Relaxed surfaces of Mn2FeGa2Al (P4/nmm)

Miller indices refer to the conventional cell with roughly a = 3.8 Å, c = 11.0 Å. A slab's termination, or an adsorbate's site, needn't be the most stable one. Unless it was free, the lattice is the bulk crystal's, which may come from another functional.

A (113) slab with H added as an adsorbate (16 Al, 16 Fe, 32 Ga, 1 H and 32 Mn atoms, net moment 0.2 μB), relaxed in r2SCAN with the first 48 atoms held:
97
Lattice="5.4412 0 0 0 27.5037 0 0 0 20.8801" pbc="T T F"
Ga 2.739 3.169 5.691
Ga 5.423 3.169 5.691
Ga 2.735 12.243 5.681
Ga 5.427 12.243 5.681
Ga 0.018 16.921 5.691
Ga 2.703 16.921 5.691
Ga 0.014 25.995 5.681
Ga 2.706 25.995 5.681
Mn 1.36 0.833 5.75
Mn 4.081 0.831 5.836
Al 2.74 7.686 5.824
Al 5.422 7.686 5.824
Mn 1.36 14.583 5.836
Mn 4.081 14.585 5.75
Al 0.019 21.437 5.824
Al 2.701 21.437 5.824
Mn 1.36 5.365 5.883
Mn 1.36 9.971 5.915
Mn 4.081 19.117 5.883
Mn 4.081 23.723 5.915
Fe 4.081 5.39 6.079
Fe 4.081 9.978 6.088
Fe 1.36 19.142 6.079
Fe 1.36 23.73 6.088
Ga 0.011 1.539 8.02
Ga 2.71 1.539 8.02
Ga 2.731 15.291 8.02
Ga 5.43 15.291 8.02
Fe 1.36 3.807 8.117
Mn 4.081 3.781 8.104
Al 0.008 6.096 8.097
Al 2.712 6.096 8.097
Fe 1.36 8.377 8.146
Mn 4.081 8.377 8.14
Ga 0.004 10.694 8.107
Ga 2.716 10.694 8.107
Mn 1.36 12.963 8.088
Mn 4.081 12.97 8.074
Mn 1.36 17.533 8.104
Fe 4.081 17.559 8.117
Al 2.729 19.848 8.097
Al 5.433 19.848 8.097
Mn 1.36 22.129 8.14
Fe 4.081 22.129 8.146
Ga 2.725 24.445 8.107
Ga 5.437 24.445 8.107
Mn 1.36 26.722 8.074
Mn 4.081 26.715 8.088
Mn 1.361 2.142 10.238
Fe 4.081 2.14 10.234
Fe 1.347 15.896 10.242
Al 2.729 4.425 10.285
Al 5.434 4.424 10.285
Mn 1.362 6.734 10.276
Fe 4.083 6.71 10.26
Ga 5.434 8.973 10.349
Mn 1.363 11.303 10.276
Mn 4.085 11.288 10.291
Ga 0.001 13.579 10.281
Ga 2.728 13.585 10.304
Mn 4.08 15.897 10.254
Al 0.003 18.192 10.266
Al 2.71 18.181 10.281
Fe 1.358 20.467 10.258
Mn 4.08 20.489 10.276
Mn 1.36 25.055 10.308
Mn 4.081 25.06 10.286
Ga 2.725 27.328 10.273
Ga 5.437 27.328 10.273
Ga 2.735 8.974 10.35
Ga 0.01 22.734 10.355
Ga 2.709 22.733 10.356
Fe 1.36 0.535 12.286
Fe 1.362 5.125 12.302
Fe 4.078 18.872 12.304
Fe 4.113 14.318 12.355
Mn 4.081 0.542 12.473
Mn 4.082 5.15 12.502
Mn 1.368 9.684 12.527
Mn 1.368 14.3 12.465
Al 2.732 16.6 12.54
Al 5.429 16.626 12.53
Mn 1.359 18.915 12.493
Mn 4.08 23.443 12.535
Al 0.021 2.83 12.556
Al 2.701 2.83 12.556
Mn 4.085 9.683 12.615
Mn 1.36 23.436 12.634
Ga 0.021 7.35 12.681
Ga 2.706 7.35 12.682
Ga 0.002 11.996 12.652
Ga 2.743 12.028 12.682
Ga 2.739 21.109 12.679
Ga 5.42 21.105 12.681
Ga 0.012 25.777 12.7
Ga 2.708 25.778 12.7
H 5.357 14.952 13.39

A (113) slab with H added as an adsorbate (16 Al, 16 Fe, 32 Ga, 1 H and 32 Mn atoms, net moment 0.2 μB), relaxed in r2SCAN with the first 48 atoms held:
97
Lattice="5.4412 0 0 0 27.5037 0 0 0 20.8801" pbc="T T F"
Ga 2.739 3.169 5.691
Ga 5.423 3.169 5.691
Ga 2.735 12.243 5.681
Ga 5.427 12.243 5.681
Ga 0.018 16.921 5.691
Ga 2.703 16.921 5.691
Ga 0.014 25.995 5.681
Ga 2.706 25.995 5.681
Mn 1.36 0.833 5.75
Mn 4.081 0.831 5.836
Al 2.74 7.686 5.824
Al 5.422 7.686 5.824
Mn 1.36 14.583 5.836
Mn 4.081 14.585 5.75
Al 0.019 21.437 5.824
Al 2.701 21.437 5.824
Mn 1.36 5.365 5.883
Mn 1.36 9.971 5.915
Mn 4.081 19.117 5.883
Mn 4.081 23.723 5.915
Fe 4.081 5.39 6.079
Fe 4.081 9.978 6.088
Fe 1.36 19.142 6.079
Fe 1.36 23.73 6.088
Ga 0.011 1.539 8.02
Ga 2.71 1.539 8.02
Ga 2.731 15.291 8.02
Ga 5.43 15.291 8.02
Fe 1.36 3.807 8.117
Mn 4.081 3.781 8.104
Al 0.008 6.096 8.097
Al 2.712 6.096 8.097
Fe 1.36 8.377 8.146
Mn 4.081 8.377 8.14
Ga 0.004 10.694 8.107
Ga 2.716 10.694 8.107
Mn 1.36 12.963 8.088
Mn 4.081 12.97 8.074
Mn 1.36 17.533 8.104
Fe 4.081 17.559 8.117
Al 2.729 19.848 8.097
Al 5.433 19.848 8.097
Mn 1.36 22.129 8.14
Fe 4.081 22.129 8.146
Ga 2.725 24.445 8.107
Ga 5.437 24.445 8.107
Mn 1.36 26.722 8.074
Mn 4.081 26.715 8.088
Mn 1.362 2.149 10.24
Fe 4.079 2.151 10.232
Fe 1.362 15.894 10.237
Mn 4.082 15.894 10.239
Ga 5.437 27.357 10.234
Al 2.727 4.431 10.286
Al 5.433 4.431 10.286
Mn 1.359 6.74 10.277
Fe 4.08 6.715 10.259
Mn 1.36 11.304 10.287
Mn 4.081 11.302 10.308
Ga 0.006 13.574 10.272
Ga 2.716 13.574 10.273
Al 0.007 18.178 10.281
Al 2.714 18.174 10.278
Fe 1.359 20.462 10.253
Mn 4.078 20.492 10.272
Mn 1.351 25.058 10.329
Mn 4.088 25.064 10.313
Ga 2.722 27.33 10.268
Ga 2.732 8.981 10.357
Ga 5.429 8.981 10.357
Ga 0.008 22.736 10.359
Ga 2.71 22.742 10.38
Fe 1.363 0.541 12.289
Fe 1.358 5.13 12.305
Fe 4.084 14.284 12.284
Fe 4.078 18.87 12.296
Mn 4.071 0.556 12.445
Mn 4.08 5.158 12.499
Mn 1.36 9.689 12.54
Mn 1.361 14.291 12.475
Mn 1.37 18.89 12.484
Al 0.017 2.835 12.557
Al 2.697 2.839 12.56
Mn 4.081 9.684 12.634
Al 2.744 16.577 12.556
Al 5.423 16.58 12.556
Ga 5.424 21.056 12.644
Mn 4.092 23.422 12.572
Ga 0.004 25.831 12.611
Ga 0.018 7.352 12.683
Ga 2.701 7.352 12.682
Ga 2.734 12.024 12.701
Ga 5.429 12.024 12.701
Ga 2.735 21.098 12.679
Mn 1.345 23.419 12.663
Ga 2.709 25.769 12.674
H 5.403 23.998 13.627

A (113) slab (16 Al, 16 Fe, 32 Ga and 32 Mn atoms), relaxed in r2SCAN with the first 48 atoms held:
96
Lattice="5.4412 0 0 0 27.5037 0 0 0 20.8801" pbc="T T F"
Ga 2.739 3.169 5.691
Ga 5.423 3.169 5.691
Ga 2.735 12.243 5.681
Ga 5.427 12.243 5.681
Ga 0.018 16.921 5.691
Ga 2.703 16.921 5.691
Ga 0.014 25.995 5.681
Ga 2.706 25.995 5.681
Mn 1.36 0.833 5.75
Mn 4.081 0.831 5.836
Al 2.74 7.686 5.824
Al 5.422 7.686 5.824
Mn 1.36 14.583 5.836
Mn 4.081 14.585 5.75
Al 0.019 21.437 5.824
Al 2.701 21.437 5.824
Mn 1.36 5.365 5.883
Mn 1.36 9.971 5.915
Mn 4.081 19.117 5.883
Mn 4.081 23.723 5.915
Fe 4.081 5.39 6.079
Fe 4.081 9.978 6.088
Fe 1.36 19.142 6.079
Fe 1.36 23.73 6.088
Ga 0.011 1.539 8.02
Ga 2.71 1.539 8.02
Ga 2.731 15.291 8.02
Ga 5.43 15.291 8.02
Fe 1.36 3.807 8.117
Mn 4.081 3.781 8.104
Al 0.008 6.096 8.097
Al 2.712 6.096 8.097
Fe 1.36 8.377 8.146
Mn 4.081 8.377 8.14
Ga 0.004 10.694 8.107
Ga 2.716 10.694 8.107
Mn 1.36 12.963 8.088
Mn 4.081 12.97 8.074
Mn 1.36 17.533 8.104
Fe 4.081 17.559 8.117
Al 2.729 19.848 8.097
Al 5.433 19.848 8.097
Mn 1.36 22.129 8.14
Fe 4.081 22.129 8.146
Ga 2.725 24.445 8.107
Ga 5.437 24.445 8.107
Mn 1.36 26.722 8.074
Mn 4.081 26.715 8.088
Mn 1.36 2.141 10.238
Fe 4.081 2.14 10.234
Fe 1.36 15.892 10.234
Mn 4.081 15.893 10.239
Al 2.728 4.425 10.285
Al 5.434 4.425 10.285
Mn 1.36 6.738 10.277
Fe 4.081 6.71 10.259
Mn 1.36 11.302 10.283
Mn 4.081 11.303 10.312
Ga 0.005 13.574 10.273
Ga 2.716 13.574 10.273
Al 0.007 18.177 10.285
Al 2.713 18.177 10.285
Fe 1.36 20.462 10.259
Mn 4.081 20.489 10.277
Mn 1.36 25.053 10.308
Mn 4.081 25.056 10.287
Ga 2.725 27.327 10.273
Ga 5.436 27.327 10.273
Ga 2.733 8.979 10.357
Ga 5.429 8.979 10.357
Ga 0.011 22.73 10.357
Ga 2.709 22.73 10.357
Fe 1.36 0.535 12.286
Fe 1.36 5.127 12.303
Fe 4.081 14.287 12.287
Fe 4.081 18.878 12.303
Mn 4.081 0.541 12.474
Mn 4.081 5.151 12.5
Mn 1.361 9.688 12.536
Mn 1.36 14.293 12.473
Mn 1.36 18.903 12.499
Mn 4.081 23.439 12.54
Al 0.02 2.831 12.557
Al 2.7 2.831 12.557
Mn 4.081 9.683 12.639
Al 2.741 16.583 12.557
Al 5.421 16.583 12.557
Mn 1.361 23.434 12.632
Ga 0.019 7.349 12.682
Ga 2.703 7.349 12.68
Ga 2.733 12.025 12.701
Ga 5.429 12.025 12.702
Ga 2.739 21.1 12.682
Ga 5.423 21.1 12.682
Ga 0.012 25.776 12.7
Ga 2.709 25.776 12.7
